Relaxed structures: CdTe/Cd0.9375Mg0.0625Te on CdTe(001)

Each layer is strained to the substrate's lattice, and an alloy is one quasirandom cell.

A superlattice of the two layers (Cd47MgTe48), relaxed in r2SCAN:
96
Lattice="9.232 0 0 0 9.232 0 0 0 39.1319" pbc="T T T"
Cd 0 0 0.818
Cd 4.615 0 0.818
Cd 0 4.616 0.817
Cd 4.615 4.616 0.818
Te 2.308 0 2.45
Te 6.924 0 2.449
Te 2.308 4.616 2.45
Te 6.924 4.616 2.449
Cd 2.308 2.308 4.081
Cd 6.924 2.308 4.081
Cd 2.308 6.924 4.081
Cd 6.924 6.924 4.081
Te 0 2.308 5.712
Te 4.616 2.308 5.712
Te 0 6.924 5.712
Te 4.616 6.924 5.712
Cd 0 0 7.343
Cd 4.616 0 7.343
Cd 0 4.616 7.343
Cd 4.616 4.616 7.343
Te 2.308 0 8.975
Te 6.924 0 8.975
Te 2.308 4.616 8.975
Te 6.924 4.616 8.975
Cd 2.308 2.308 10.606
Cd 6.924 2.308 10.606
Cd 2.308 6.924 10.606
Cd 6.924 6.924 10.606
Te 0 2.308 12.238
Te 4.616 2.308 12.238
Te 0 6.924 12.238
Te 4.616 6.924 12.238
Cd 0 0 13.87
Cd 4.616 0 13.87
Cd 0 4.616 13.87
Cd 4.616 4.616 13.87
Te 2.308 0 15.502
Te 6.924 0 15.502
Te 2.308 4.616 15.502
Te 6.924 4.616 15.502
Cd 2.308 2.308 17.135
Cd 6.924 2.308 17.135
Cd 2.308 6.924 17.132
Cd 6.924 6.924 17.132
Te 0 2.308 18.767
Te 4.616 2.308 18.767
Te 0 6.924 18.765
Te 4.616 6.924 18.765
Cd 0 4.618 20.395
Cd 4.616 4.618 20.395
Cd 0 9.23 20.395
Cd 4.616 9.23 20.395
Te 2.308 0.002 22.028
Te 6.924 0.001 22.028
Te 2.308 4.614 22.028
Te 6.924 4.615 22.028
Cd 2.308 2.308 23.663
Cd 6.924 2.308 23.66
Cd 2.308 6.924 23.657
Cd 6.924 6.924 23.657
Te 4.618 2.308 25.295
Te 9.229 2.308 25.295
Te -0.001 6.924 25.288
Te 4.617 6.924 25.288
Cd 4.623 4.618 26.923
Cd 9.225 4.618 26.923
Cd 4.623 9.23 26.923
Cd 9.225 9.23 26.923
Te 2.308 4.617 28.545
Te 2.308 9.231 28.545
Te 6.924 4.645 28.57
Te 6.924 9.203 28.57
Cd 2.308 2.308 30.172
Cd 6.924 2.308 30.165
Cd 2.308 6.924 30.18
Mg 6.924 6.924 30.173
Te 4.617 2.308 31.801
Te 9.231 2.308 31.801
Te 4.645 6.924 31.776
Te 9.203 6.924 31.776
Cd 4.618 4.623 33.422
Cd 9.23 4.623 33.423
Cd 4.618 9.225 33.422
Cd 9.23 9.225 33.422
Te 6.924 -0.001 35.058
Te 2.308 4.619 35.051
Te 6.924 4.617 35.058
Te 2.308 9.229 35.051
Cd 2.308 2.308 36.683
Cd 6.924 2.308 36.688
Cd 2.308 6.924 36.686
Cd 6.924 6.924 36.689
Te 0.001 2.308 38.318
Te 4.615 2.308 38.318
Te 0.001 6.924 38.319
Te 4.615 6.924 38.319
